Relaxed point defects in SrLu2Se4 (Pnma)

Each is one defect in a periodic cell, named by the atoms that it adds and removes. Nearby atoms may have rearranged, and its site needn't be the most stable one. Unless it was free, the lattice is the bulk crystal's, which may come from another functional.

Se in place of one Lu atom (Lu23Se49Sr12, charge -4, atomic moments summing to 0.6 μB), relaxed in r2SCAN+rVV10:
84
Lattice="0 -12.1406 0 -12.4088 0 0 0 0 -14.6516" pbc="T T T"
Se -4.66 -7.119 -14.252
Se -4.659 -11.19 -14.173
Se -4.668 -3.026 -14.217
Se -1.147 -11.194 -13.542
Se -1.156 -7.124 -13.527
Se -1.142 -3.047 -13.527
Lu -7.275 -11.176 -13.204
Lu -7.241 -7.109 -13.198
Lu -7.263 -3.073 -13.199
Lu -11.71 -9.147 -12.971
Lu -11.674 -1.05 -12.994
Lu -11.71 -5.108 -12.947
Sr -3.261 -4.992 -12.373
Sr -3.261 -9.206 -12.316
Se -9.909 -11.171 -12.167
Se -9.903 -7.135 -12.177
Se -9.906 -3.077 -12.165
Sr -3.283 -1.051 -12.139
Se -6.603 -9.148 -11.506
Se -6.62 -5.077 -11.458
Se -6.544 -1.067 -11.495
Se -0.369 -1.061 -10.46
Se -0.408 -9.16 -10.443
Se -3.73 -7.055 -10.442
Se -0.396 -5.146 -10.431
Se -3.661 -11.161 -9.75
Se -3.691 -3.098 -9.769
Sr -9.419 -9.188 -9.692
Sr -9.448 -5.116 -9.715
Sr -9.351 -1.041 -9.694
Lu -5.501 -9.171 -8.914
Lu -5.337 -5.278 -8.864
Lu -5.513 -1.008 -8.837
Lu -1.028 -11.189 -8.673
Lu -1.372 -7.196 -8.692
Lu -1.068 -3.089 -8.724
Se -7.348 -11.175 -8.454
Se -7.314 -3.133 -8.452
Se -7.429 -7.126 -8.429
Se -10.989 -7.142 -7.788
Se -10.835 -3.086 -7.76
Se -10.81 -11.198 -7.737
Se -3.929 -7.413 -7.63
Se -1.592 -5.043 -6.825
Se -1.563 -1.073 -6.84
Se -1.492 -9.304 -6.721
Se -5.038 -1.131 -6.195
Se -5.282 -9.3 -6.025
Se -5.243 -4.976 -6.046
Lu -11.386 -5.121 -5.897
Lu -11.293 -9.149 -5.846
Lu -11.33 -1.071 -5.841
Lu -7.003 -7.17 -5.671
Lu -7.028 -2.917 -5.708
Sr -3.191 -11.213 -4.878
Se -8.789 -5.083 -4.856
Sr -3.059 -3.079 -4.889
Se -8.805 -9.027 -4.774
Sr -3.044 -7.138 -4.784
Se -8.836 -1.109 -4.773
Se -12.031 -11.186 -4.122
Se -12.146 -7.109 -4.146
Se -12.137 -3.109 -4.15
Se -5.897 -11.17 -3.143
Se -5.903 -7.101 -3.105
Se -5.93 -3.055 -3.104
Sr -9.054 -11.15 -2.608
Sr -9.22 -3.068 -2.46
Se -2.562 -9.167 -2.382
Sr -9.224 -7.107 -2.445
Se -2.576 -5.096 -2.362
Se -2.564 -1.052 -2.406
Lu -0.731 -11.179 -1.642
Lu -0.757 -7.141 -1.603
Lu -0.763 -3.067 -1.624
Lu -5.244 -0.993 -1.454
Lu -5.244 -9.195 -1.447
Lu -5.237 -5.072 -1.415
Se -11.289 -9.152 -1.066
Se -11.312 -5.098 -1.056
Se -11.287 -1.061 -1.081
Se -7.835 -9.141 -0.407
Se -7.842 -5.09 -0.409
Se -7.849 -1.043 -0.409

Sr in place of one Se atom (Lu24Se47Sr13, charge +2), loosely relaxed in r2SCAN+rVV10:
84
Lattice="0 -12.1406 0 -12.4088 0 0 0 0 -14.6516" pbc="T T T"
Se -4.246 -11.131 -14.313
Se -4.655 -7.102 -14.209
Se -4.654 -3.018 -14.207
Sr -9.833 -11.125 -13.93
Se -1.284 -6.965 -13.559
Se -1.278 -3.156 -13.564
Se -0.924 -11.133 -13.442
Lu -6.623 -11.134 -13.216
Lu -7.252 -7.076 -13.223
Lu -7.253 -3.047 -13.22
Lu -11.682 -5.059 -12.99
Lu -11.947 -8.808 -12.873
Lu -11.941 -1.31 -12.874
Se -9.889 -7.095 -12.204
Sr -3.365 -5.06 -12.155
Se -9.891 -3.029 -12.197
Sr -3.255 -9.069 -12.111
Sr -3.249 -1.052 -12.109
Se -6.53 -9.088 -11.486
Se -6.594 -5.062 -11.487
Se -6.523 -1.036 -11.485
Se -0.375 -5.061 -10.455
Se -0.42 -9.11 -10.383
Se -0.421 -1.011 -10.384
Se -3.688 -11.131 -9.754
Sr -9.491 -9.137 -9.777
Sr -9.491 -0.985 -9.775
Se -3.687 -7.067 -9.728
Sr -9.476 -5.062 -9.744
Se -3.686 -3.054 -9.725
Lu -5.466 -9.102 -8.911
Lu -5.504 -5.062 -8.922
Lu -5.465 -1.02 -8.91
Lu -1.059 -7.051 -8.684
Lu -1.058 -3.069 -8.683
Lu -1.097 -11.13 -8.648
Se -7.35 -11.13 -8.463
Se -7.372 -7.101 -8.46
Se -7.371 -3.02 -8.46
Se -10.857 -11.131 -7.754
Se -10.835 -7.091 -7.751
Se -10.835 -3.029 -7.751
Se -1.599 -9.094 -6.82
Se -1.58 -5.061 -6.805
Se -1.597 -1.025 -6.818
Se -5.068 -9.1 -6.198
Se -5.081 -5.062 -6.203
Se -5.069 -1.023 -6.197
Lu -11.38 -9.11 -5.887
Lu -11.347 -5.061 -5.876
Lu -11.378 -1.008 -5.886
Lu -6.919 -11.13 -5.754
Lu -6.958 -7.078 -5.73
Lu -6.958 -3.045 -5.73
Sr -2.976 -11.13 -4.87
Se -8.728 -9.097 -4.924
Sr -2.993 -7.077 -4.874
Se -8.723 -5.062 -4.853
Sr -2.992 -3.042 -4.874
Se -8.726 -1.023 -4.922
Se -12.005 -11.13 -4.101
Se -12.008 -7.093 -4.128
Se -12.003 -3.026 -4.128
Se -5.823 -11.132 -3.171
Se -5.874 -7.081 -3.154
Se -5.873 -3.042 -3.154
Sr -9.114 -11.129 -2.707
Se -2.486 -9.096 -2.463
Se -2.485 -1.027 -2.462
Sr -9.155 -7.087 -2.443
Se -2.553 -5.06 -2.446
Sr -9.153 -3.03 -2.444
Lu -0.738 -3.085 -1.653
Lu -0.761 -11.132 -1.584
Lu -0.743 -7.037 -1.649
Lu -5.097 -9.074 -1.492
Lu -5.096 -1.048 -1.492
Lu -5.187 -5.06 -1.407
Se -11.266 -5.062 -1.074
Se -11.27 -9.081 -0.992
Se -11.265 -1.041 -0.993
Se -7.698 -9.228 -0.399
Se -7.811 -5.06 -0.436
Se -7.699 -0.893 -0.395

Sr in place of one Se atom (Lu24Se47Sr13, charge +4), relaxed in r2SCAN+rVV10:
84
Lattice="0 -12.1406 0 -12.4088 0 0 0 0 -14.6516" pbc="T T T"
Se -4.583 -11.13 -14.284
Se -4.577 -7.068 -14.285
Se -4.575 -3.051 -14.286
Se -1.12 -11.128 -13.505
Se -1.131 -7.11 -13.363
Se -1.13 -3.005 -13.363
Lu -7.194 -11.129 -13.323
Lu -7.175 -7.067 -13.283
Lu -7.173 -3.049 -13.285
Lu -11.637 -9.117 -13.043
Lu -11.663 -5.057 -12.985
Lu -11.637 -0.998 -13.045
Se -9.812 -11.13 -12.289
Sr -3.294 -9.101 -12.3
Se -9.827 -7.047 -12.314
Se -9.826 -3.069 -12.317
Sr -3.29 -1.019 -12.298
Sr -3.266 -5.06 -12.226
Se -6.498 -9.114 -11.555
Se -6.497 -1.002 -11.556
Se -6.495 -5.057 -11.528
Se -0.194 -5.056 -10.379
Se -0.069 -9.23 -10.319
Se -0.072 -0.889 -10.321
Sr -9.238 -8.958 -10.104
Sr -9.237 -1.162 -10.105
Se -3.812 -11.13 -9.875
Se -3.595 -7.122 -9.771
Sr -9.404 -5.058 -9.807
Se -3.594 -2.997 -9.768
Lu -5.479 -9.02 -8.997
Lu -5.387 -5.059 -8.989
Lu -5.479 -1.099 -8.998
Lu -1.355 -11.13 -8.87
Lu -0.961 -7.103 -8.746
Lu -0.961 -3.012 -8.742
Se -7.33 -7.048 -8.491
Se -7.33 -3.07 -8.49
Se -7.555 -11.13 -8.437
Se -10.76 -7.25 -7.648
Se -10.762 -2.857 -7.637
Sr -10.149 -11.139 -7.04
Se -1.465 -9.195 -6.866
Se -1.549 -5.058 -6.913
Se -1.459 -0.917 -6.86
Se -5.05 -9.096 -6.282
Se -5.049 -1.022 -6.282
Se -5.086 -5.06 -6.248
Lu -11.316 -5.059 -5.995
Lu -6.789 -11.128 -5.664
Lu -6.974 -7.059 -5.742
Lu -6.973 -3.057 -5.742
Lu -11.594 -8.698 -5.458
Lu -11.596 -1.415 -5.438
Se -8.829 -9.171 -5.012
Se -8.827 -0.948 -5.004
Sr -2.988 -11.128 -4.866
Sr -3.031 -7.046 -4.865
Se -8.746 -5.058 -4.869
Sr -3.033 -3.071 -4.866
Se -11.947 -11.123 -4.268
Se -12.173 -6.747 -3.978
Se -12.179 -3.379 -3.976
Se -5.86 -11.131 -3.17
Se -5.904 -7.11 -3.212
Se -5.903 -3.011 -3.212
Se -2.511 -9.112 -2.504
Se -2.511 -1.006 -2.506
Sr -9.157 -11.127 -2.406
Sr -9.186 -7.052 -2.373
Se -2.605 -5.061 -2.408
Sr -9.184 -3.063 -2.372
Lu -0.756 -11.129 -1.596
Lu -5.152 -9.091 -1.463
Lu -5.221 -5.06 -1.491
Lu -5.153 -1.029 -1.462
Lu -0.875 -7.072 -1.449
Lu -0.877 -3.048 -1.448
Se -11.317 -9.086 -1.146
Se -11.317 -1.034 -1.148
Se -11.349 -5.059 -1.029
Se -7.771 -9.095 -0.482
Se -7.802 -5.058 -0.456
Se -7.772 -1.021 -0.483

Sr in place of one Se atom (Lu24Se47Sr13, charge +3, atomic moments summing to 0.3 μB), relaxed in r2SCAN+rVV10:
84
Lattice="0 -12.1406 0 -12.4088 0 0 0 0 -14.6516" pbc="T T T"
Se -4.182 -11.132 -14.326
Se -4.663 -7.111 -14.201
Se -4.662 -3.012 -14.199
Sr -9.837 -11.127 -13.916
Se -1.315 -6.937 -13.572
Se -1.311 -3.183 -13.574
Se -0.867 -11.13 -13.429
Lu -6.553 -11.132 -13.26
Lu -7.248 -7.082 -13.219
Lu -7.249 -3.04 -13.218
Lu -11.668 -5.059 -12.994
Lu -11.982 -8.748 -12.916
Lu -11.978 -1.369 -12.917
Se -9.899 -7.128 -12.202
Se -9.9 -2.993 -12.198
Sr -3.251 -9.07 -12.104
Sr -3.401 -5.061 -12.145
Sr -3.248 -1.053 -12.102
Se -6.588 -9.125 -11.482
Se -6.61 -5.06 -11.484
Se -6.58 -0.998 -11.483
Se -0.361 -5.062 -10.468
Se -0.374 -9.118 -10.406
Se -0.375 -1.002 -10.406
Se -3.686 -11.131 -9.768
Sr -9.477 -9.097 -9.68
Se -3.686 -7.079 -9.737
Sr -9.467 -5.061 -9.721
Se -3.687 -3.044 -9.736
Sr -9.474 -1.024 -9.679
Lu -5.462 -9.105 -8.91
Lu -5.49 -5.061 -8.921
Lu -5.462 -1.017 -8.91
Lu -1.093 -11.13 -8.66
Lu -1.054 -7.055 -8.697
Lu -1.055 -3.065 -8.698
Se -7.349 -11.13 -8.457
Se -7.357 -7.095 -8.452
Se -7.358 -3.026 -8.452
Se -10.859 -11.131 -7.75
Se -10.838 -7.083 -7.742
Se -10.839 -3.037 -7.742
Se -1.599 -9.096 -6.839
Se -1.579 -5.061 -6.827
Se -1.598 -1.023 -6.838
Se -5.069 -9.101 -6.2
Se -5.082 -5.062 -6.203
Se -5.069 -1.023 -6.199
Lu -11.389 -9.109 -5.879
Lu -11.353 -5.06 -5.868
Lu -11.388 -1.011 -5.879
Lu -6.917 -11.13 -5.748
Lu -6.959 -7.078 -5.72
Lu -6.958 -3.044 -5.72
Sr -2.976 -11.13 -4.881
Se -8.733 -9.098 -4.932
Sr -2.993 -7.076 -4.89
Se -8.729 -5.061 -4.855
Sr -2.992 -3.044 -4.89
Se -8.732 -1.023 -4.93
Se -12.006 -11.13 -4.096
Se -12.015 -7.093 -4.127
Se -12.012 -3.026 -4.126
Se -5.828 -11.133 -3.164
Se -5.883 -7.082 -3.143
Se -5.883 -3.042 -3.142
Sr -9.105 -11.128 -2.722
Se -2.483 -9.095 -2.465
Se -2.483 -1.028 -2.463
Sr -9.15 -7.083 -2.45
Se -2.56 -5.062 -2.445
Sr -9.149 -3.033 -2.449
Lu -0.747 -7.031 -1.663
Lu -0.746 -3.092 -1.664
Lu -0.764 -11.131 -1.589
Lu -5.092 -9.073 -1.5
Lu -5.092 -1.051 -1.497
Lu -5.195 -5.061 -1.402
Se -11.267 -5.062 -1.074
Se -11.254 -9.08 -0.986
Se -11.251 -1.043 -0.986
Se -7.707 -9.248 -0.382
Se -7.819 -5.06 -0.418
Se -7.709 -0.872 -0.378

Lu in place of one Se atom (Lu25Se47Sr12, charge +1, atomic moments summing to 1.2 μB), relaxed in r2SCAN+rVV10:
84
Lattice="0 -12.1406 0 -12.4088 0 0 0 0 -14.6516" pbc="T T T"
Se -4.428 -11.133 -14.253
Lu -9.879 -11.145 -14.218
Se -4.671 -7.1 -14.2
Se -4.673 -3.019 -14.199
Se -1.242 -3.12 -13.553
Se -1.015 -11.13 -13.488
Se -1.237 -7.006 -13.55
Lu -7.282 -7.076 -13.217
Lu -7.284 -3.042 -13.215
Lu -6.88 -11.126 -13.065
Lu -11.695 -5.062 -13.006
Lu -11.829 -8.913 -12.892
Lu -11.836 -1.215 -12.888
Sr -3.231 -9.09 -12.166
Se -9.896 -7.047 -12.166
Sr -3.319 -5.064 -12.179
Se -9.899 -3.071 -12.165
Sr -3.232 -1.036 -12.166
Se -6.578 -5.059 -11.484
Se -6.526 -9.021 -11.436
Se -6.531 -1.092 -11.436
Se -0.38 -5.059 -10.459
Se -0.364 -9.122 -10.389
Se -0.372 -0.999 -10.39
Se -3.669 -11.131 -9.758
Sr -9.436 -9.112 -9.798
Sr -9.438 -1.001 -9.799
Se -3.669 -7.077 -9.742
Sr -9.456 -5.058 -9.736
Se -3.668 -3.045 -9.744
Lu -5.438 -9.095 -8.898
Lu -5.477 -5.059 -8.929
Lu -5.438 -1.028 -8.9
Lu -1.066 -11.13 -8.657
Lu -1.046 -7.059 -8.701
Lu -1.045 -3.059 -8.697
Se -7.328 -11.13 -8.469
Se -7.344 -7.085 -8.43
Se -7.344 -3.033 -8.43
Se -10.823 -11.13 -7.761
Se -10.825 -7.083 -7.751
Se -10.825 -3.036 -7.753
Se -1.594 -9.094 -6.824
Se -1.571 -5.06 -6.816
Se -1.593 -1.024 -6.822
Se -5.053 -9.099 -6.175
Se -5.047 -5.061 -6.197
Se -5.053 -1.023 -6.176
Lu -11.375 -9.104 -5.897
Lu -11.35 -5.059 -5.872
Lu -11.373 -1.016 -5.899
Lu -6.908 -11.13 -5.765
Lu -6.93 -7.06 -5.708
Lu -6.931 -3.058 -5.707
Se -8.716 -9.08 -4.958
Se -8.716 -1.036 -4.954
Se -8.724 -5.059 -4.851
Sr -2.971 -11.13 -4.847
Sr -2.969 -7.078 -4.844
Sr -2.969 -3.043 -4.845
Se -12.019 -11.132 -4.13
Se -12.02 -7.094 -4.127
Se -12.019 -3.024 -4.126
Se -5.858 -11.131 -3.17
Se -5.877 -7.095 -3.135
Se -5.874 -3.029 -3.135
Sr -9.099 -11.122 -2.779
Se -2.527 -9.1 -2.43
Sr -9.158 -7.088 -2.439
Se -2.54 -5.065 -2.42
Sr -9.159 -3.024 -2.439
Se -2.525 -1.027 -2.435
Lu -0.771 -11.134 -1.596
Lu -0.738 -7.075 -1.609
Lu -0.743 -3.062 -1.609
Lu -5.167 -9.114 -1.424
Lu -5.187 -5.061 -1.406
Lu -5.163 -1.006 -1.425
Se -11.266 -5.064 -1.09
Se -11.253 -9.132 -1.047
Se -11.257 -0.999 -1.049
Se -7.8 -9.225 -0.388
Se -7.813 -5.058 -0.439
Se -7.8 -0.895 -0.392

Lu in place of one Se atom (Lu25Se47Sr12, charge +3), loosely relaxed in r2SCAN+rVV10:
84
Lattice="0 -12.1406 0 -12.4088 0 0 0 0 -14.6516" pbc="T T T"
Lu -9.831 -11.129 -14.405
Se -4.374 -11.13 -14.248
Se -4.672 -7.114 -14.2
Se -4.672 -3.008 -14.2
Se -1.005 -11.132 -13.489
Se -1.214 -7.031 -13.539
Se -1.214 -3.09 -13.544
Lu -7.263 -7.064 -13.192
Lu -7.263 -3.06 -13.192
Lu -6.761 -11.132 -13.094
Lu -11.671 -5.059 -12.988
Lu -11.85 -8.927 -12.865
Lu -11.848 -1.196 -12.867
Se -9.892 -7.106 -12.178
Sr -3.323 -5.062 -12.174
Se -9.892 -3.015 -12.174
Sr -3.241 -9.077 -12.129
Sr -3.238 -1.046 -12.128
Se -6.578 -5.062 -11.478
Se -6.549 -9.056 -11.442
Se -6.545 -1.066 -11.444
Se -0.365 -5.061 -10.465
Se -0.349 -9.127 -10.39
Se -0.352 -0.993 -10.392
Se -3.667 -11.131 -9.767
Sr -9.436 -9.094 -9.709
Se -3.663 -7.074 -9.746
Sr -9.45 -5.06 -9.716
Se -3.661 -3.049 -9.744
Sr -9.431 -1.029 -9.704
Lu -5.423 -9.098 -8.895
Lu -5.46 -5.062 -8.919
Lu -5.421 -1.026 -8.899
Lu -1.08 -11.13 -8.659
Lu -1.045 -7.052 -8.7
Lu -1.041 -3.067 -8.7
Se -7.32 -11.131 -8.47
Se -7.331 -7.087 -8.433
Se -7.33 -3.034 -8.432
Se -10.838 -11.131 -7.756
Se -10.83 -7.077 -7.739
Se -10.83 -3.042 -7.738
Se -1.607 -9.093 -6.841
Se -1.57 -5.06 -6.819
Se -1.605 -1.027 -6.84
Se -5.061 -9.095 -6.177
Se -5.056 -5.061 -6.186
Se -5.062 -1.028 -6.179
Lu -11.398 -9.106 -5.901
Lu -11.355 -5.06 -5.855
Lu -11.397 -1.014 -5.9
Lu -6.903 -11.13 -5.775
Lu -6.942 -7.059 -5.71
Lu -6.941 -3.062 -5.709
Se -8.731 -9.076 -4.99
Se -8.729 -1.044 -4.988
Sr -2.985 -11.131 -4.883
Sr -2.98 -7.078 -4.874
Sr -2.98 -3.041 -4.875
Se -8.73 -5.061 -4.844
Se -12.045 -11.13 -4.118
Se -12.018 -7.107 -4.109
Se -12.016 -3.013 -4.108
Se -5.873 -11.131 -3.156
Se -5.913 -7.099 -3.113
Se -5.912 -3.023 -3.111
Sr -9.115 -11.127 -2.898
Sr -9.155 -7.08 -2.458
Sr -9.154 -3.037 -2.458
Se -2.524 -9.09 -2.438
Se -2.565 -5.061 -2.424
Se -2.523 -1.032 -2.436
Lu -0.829 -11.131 -1.611
Lu -0.766 -7.029 -1.631
Lu -0.764 -3.093 -1.633
Lu -5.139 -9.101 -1.452
Lu -5.139 -1.018 -1.451
Lu -5.214 -5.061 -1.394
Se -11.275 -5.062 -1.078
Se -11.243 -9.145 -1.029
Se -11.239 -0.978 -1.032
Se -7.833 -5.061 -0.41
Se -7.794 -9.272 -0.347
Se -7.794 -0.851 -0.342

Lu in place of one Se atom (Lu25Se47Sr12, charge +5), loosely relaxed in r2SCAN+rVV10:
84
Lattice="0 -12.1406 0 -12.4088 0 0 0 0 -14.6516" pbc="T T T"
Se -4.529 -11.134 -14.291
Se -4.633 -7.072 -14.235
Se -4.627 -3.055 -14.232
Lu -7.147 -11.132 -13.746
Se -1.07 -11.132 -13.424
Se -1.131 -7.097 -13.374
Se -1.132 -3.027 -13.375
Lu -7.28 -6.987 -13.323
Lu -7.275 -3.137 -13.329
Lu -11.655 -9.07 -12.985
Lu -11.654 -1.056 -12.989
Lu -11.653 -5.059 -12.948
Sr -3.223 -9.094 -12.266
Sr -3.219 -1.034 -12.264
Se -9.852 -7.093 -12.157
Sr -3.285 -5.065 -12.228
Se -9.847 -3.031 -12.156
Se -9.628 -11.134 -12.043
Se -6.39 -8.947 -11.586
Se -6.39 -1.178 -11.589
Se -6.566 -5.06 -11.514
Lu -7.294 -11.134 -10.681
Se -0.288 -5.062 -10.38
Se -0.293 -9.211 -10.344
Se -0.294 -0.914 -10.344
Se -4.013 -11.135 -9.81
Se -3.644 -7.063 -9.759
Se -3.643 -3.061 -9.759
Sr -9.692 -8.86 -9.658
Sr -9.474 -5.065 -9.72
Sr -9.69 -1.263 -9.658
Lu -5.484 -5.061 -8.956
Lu -1.473 -11.131 -8.796
Lu -5.402 -8.874 -8.813
Lu -5.403 -1.253 -8.812
Lu -1.037 -7.076 -8.685
Lu -1.036 -3.049 -8.684
Se -7.394 -7.071 -8.453
Se -7.398 -3.053 -8.455
Se -7.795 -11.134 -8.192
Se -10.87 -7.101 -7.605
Se -10.868 -3.025 -7.607
Se -1.564 -9.182 -6.857
Se -1.565 -0.941 -6.858
Se -1.642 -5.063 -6.848
Se -5.137 -9.132 -6.167
Se -5.138 -5.065 -6.233
Se -5.136 -0.994 -6.166
Lu -11.452 -5.061 -5.822
Lu -7.03 -7.059 -5.678
Lu -7.03 -3.068 -5.682
Lu -11.502 -8.936 -5.617
Lu -11.502 -1.191 -5.617
Lu -6.988 -11.13 -5.512
Se -8.835 -9.118 -4.89
Se -8.813 -5.062 -4.863
Se -8.833 -1.006 -4.892
Sr -3.013 -11.132 -4.808
Sr -3.048 -7.068 -4.837
Sr -3.049 -3.058 -4.839
Se -12.09 -11.134 -4.15
Se -12.172 -6.99 -4.025
Se -12.175 -3.135 -4.024
Se -5.901 -7.076 -3.182
Se -5.905 -3.051 -3.185
Se -5.886 -11.136 -3.092
Sr -9.315 -11.131 -2.464
Sr -9.287 -7.063 -2.452
Sr -9.286 -3.06 -2.45
Se -2.529 -9.107 -2.443
Se -2.579 -5.063 -2.399
Se -2.529 -1.019 -2.444
Lu -0.792 -11.133 -1.538
Lu -5.123 -9.045 -1.487
Lu -0.852 -7.075 -1.464
Lu -5.189 -5.06 -1.465
Lu -0.853 -3.051 -1.464
Lu -5.122 -1.085 -1.487
Se -11.323 -1.024 -1.053
Se -11.323 -9.104 -1.049
Se -11.351 -5.063 -1.018
Se -7.821 -9.04 -0.535
Se -7.853 -5.065 -0.513
Se -7.822 -1.082 -0.535

Lu in place of one Se atom (Lu25Se47Sr12, charge -1), relaxed in r2SCAN+rVV10:
84
Lattice="0 -12.1406 0 -12.4088 0 0 0 0 -14.6516" pbc="T T T"
Se -4.604 -11.13 -14.217
Se -4.622 -7.107 -14.207
Se -4.62 -3.021 -14.213
Se -1.098 -11.133 -13.524
Se -1.12 -7.099 -13.523
Se -1.123 -3.017 -13.522
Lu -7.24 -11.138 -13.317
Lu -7.226 -3.026 -13.251
Lu -7.23 -7.101 -13.245
Lu -11.623 -9.119 -13.055
Lu -11.62 -1.009 -13.064
Lu -11.668 -5.06 -13.037
Sr -3.213 -9.116 -12.219
Se -9.868 -7.064 -12.246
Sr -3.238 -5.065 -12.235
Se -9.866 -3.055 -12.249
Sr -3.216 -1.01 -12.226
Se -9.806 -11.131 -12.079
Se -6.56 -5.06 -11.52
Se -6.561 -0.977 -11.47
Se -6.58 -9.156 -11.448
Se -0.397 -9.081 -10.497
Se -0.312 -5.056 -10.469
Se -0.402 -1.035 -10.503
Lu -7.506 -11.154 -9.801
Se -3.623 -11.132 -9.79
Sr -9.809 -8.884 -9.768
Se -3.655 -7.047 -9.789
Sr -9.377 -5.066 -9.758
Se -3.65 -3.082 -9.792
Sr -9.836 -1.262 -9.764
Lu -5.496 -5.061 -8.977
Lu -5.293 -1.067 -8.86
Lu -5.31 -9.058 -8.841
Lu -0.992 -11.127 -8.738
Lu -1.057 -7.051 -8.722
Lu -1.056 -3.063 -8.72
Se -7.352 -7.139 -8.459
Se -7.353 -2.975 -8.467
Se -10.645 -11.136 -7.803
Se -10.862 -7.02 -7.707
Se -10.865 -3.106 -7.701
Se -1.557 -9.117 -6.888
Se -1.559 -0.993 -6.889
Se -1.611 -5.058 -6.843
Se -5.07 -5.044 -6.237
Se -5.038 -1.006 -6.155
Se -5.033 -9.071 -6.14
Lu -6.948 -11.097 -5.931
Lu -11.339 -9.117 -5.904
Lu -11.34 -1.006 -5.902
Lu -11.412 -5.061 -5.826
Lu -6.953 -7.048 -5.729
Lu -6.956 -3.023 -5.735
Sr -2.97 -11.123 -4.866
Se -8.713 -9.101 -4.923
Sr -2.969 -7.074 -4.857
Se -8.747 -5.048 -4.885
Sr -2.974 -3.028 -4.862
Se -8.712 -0.98 -4.932
Se -12.048 -11.13 -4.172
Se -12.066 -7.119 -4.145
Se -12.067 -3 -4.142
Se -5.884 -11.132 -3.236
Se -5.859 -7.077 -3.161
Se -5.863 -3.049 -3.165
Sr -9.129 -11.126 -2.498
Sr -9.155 -7.08 -2.456
Sr -9.155 -3.033 -2.465
Se -2.536 -9.11 -2.429
Se -2.535 -5.06 -2.426
Se -2.537 -1.01 -2.43
Lu -0.735 -11.131 -1.622
Lu -0.743 -7.086 -1.604
Lu -0.747 -3.034 -1.603
Lu -5.194 -9.127 -1.455
Lu -5.196 -0.988 -1.461
Lu -5.179 -5.06 -1.422
Se -11.262 -9.115 -1.122
Se -11.272 -5.059 -1.12
Se -11.26 -1.007 -1.128
Se -7.806 -9.099 -0.476
Se -7.806 -1.024 -0.48
Se -7.792 -5.06 -0.443

Lu in place of one Se atom (Lu25Se47Sr12, charge +2, atomic moments summing to 0.6 μB), relaxed in r2SCAN+rVV10:
84
Lattice="0 -12.1406 0 -12.4088 0 0 0 0 -14.6516" pbc="T T T"
Lu -9.779 -11.132 -14.277
Se -4.394 -11.131 -14.275
Se -4.667 -7.104 -14.204
Se -4.668 -3.017 -14.204
Se -1.058 -11.13 -13.486
Se -1.231 -7.011 -13.541
Se -1.231 -3.11 -13.544
Lu -7.267 -7.073 -13.212
Lu -7.267 -3.048 -13.21
Lu -6.813 -11.13 -13.082
Lu -11.677 -5.059 -13.001
Lu -11.882 -8.935 -12.884
Lu -11.885 -1.185 -12.884
Sr -3.257 -9.086 -12.153
Se -9.901 -7.109 -12.19
Sr -3.327 -5.062 -12.176
Se -9.903 -3.01 -12.187
Sr -3.259 -1.038 -12.153
Se -6.584 -5.061 -11.48
Se -6.546 -9.036 -11.431
Se -6.546 -1.084 -11.431
Se -0.363 -5.061 -10.464
Se -0.363 -9.125 -10.386
Se -0.369 -0.997 -10.389
Se -3.674 -11.131 -9.762
Sr -9.436 -9.098 -9.743
Se -3.668 -7.076 -9.747
Sr -9.451 -5.06 -9.736
Se -3.666 -3.046 -9.746
Sr -9.434 -1.022 -9.74
Lu -5.435 -9.094 -8.891
Lu -5.469 -5.06 -8.923
Lu -5.433 -1.03 -8.892
Lu -1.079 -11.131 -8.654
Lu -1.048 -7.055 -8.699
Lu -1.046 -3.067 -8.697
Se -7.329 -11.131 -8.474
Se -7.34 -7.082 -8.432
Se -7.341 -3.037 -8.431
Se -10.834 -11.131 -7.758
Se -10.829 -7.078 -7.745
Se -10.829 -3.042 -7.745
Se -1.599 -9.093 -6.83
Se -1.57 -5.061 -6.815
Se -1.597 -1.028 -6.828
Se -5.056 -9.097 -6.173
Se -5.049 -5.061 -6.192
Se -5.056 -1.026 -6.173
Lu -11.384 -9.103 -5.896
Lu -11.351 -5.06 -5.86
Lu -11.384 -1.016 -5.895
Lu -6.903 -11.131 -5.774
Lu -6.934 -7.059 -5.709
Lu -6.933 -3.061 -5.708
Se -8.72 -9.079 -4.973
Se -8.72 -1.04 -4.97
Sr -2.977 -11.131 -4.86
Sr -2.977 -7.078 -4.856
Sr -2.976 -3.042 -4.857
Se -8.726 -5.06 -4.846
Se -12.029 -11.13 -4.121
Se -12.018 -7.101 -4.114
Se -12.017 -3.019 -4.113
Se -5.866 -11.131 -3.169
Se -5.885 -7.095 -3.133
Se -5.884 -3.029 -3.131
Sr -9.106 -11.126 -2.834
Se -2.517 -9.095 -2.438
Sr -9.152 -7.088 -2.447
Se -2.545 -5.061 -2.42
Sr -9.152 -3.026 -2.446
Se -2.515 -1.029 -2.44
Lu -0.788 -11.133 -1.594
Lu -0.75 -7.056 -1.62
Lu -0.748 -3.072 -1.62
Lu -5.145 -9.111 -1.441
Lu -5.197 -5.061 -1.408
Lu -5.144 -1.01 -1.442
Se -11.27 -5.064 -1.086
Se -11.242 -9.145 -1.016
Se -11.242 -0.979 -1.017
Se -7.784 -9.234 -0.39
Se -7.82 -5.059 -0.428
Se -7.783 -0.888 -0.389
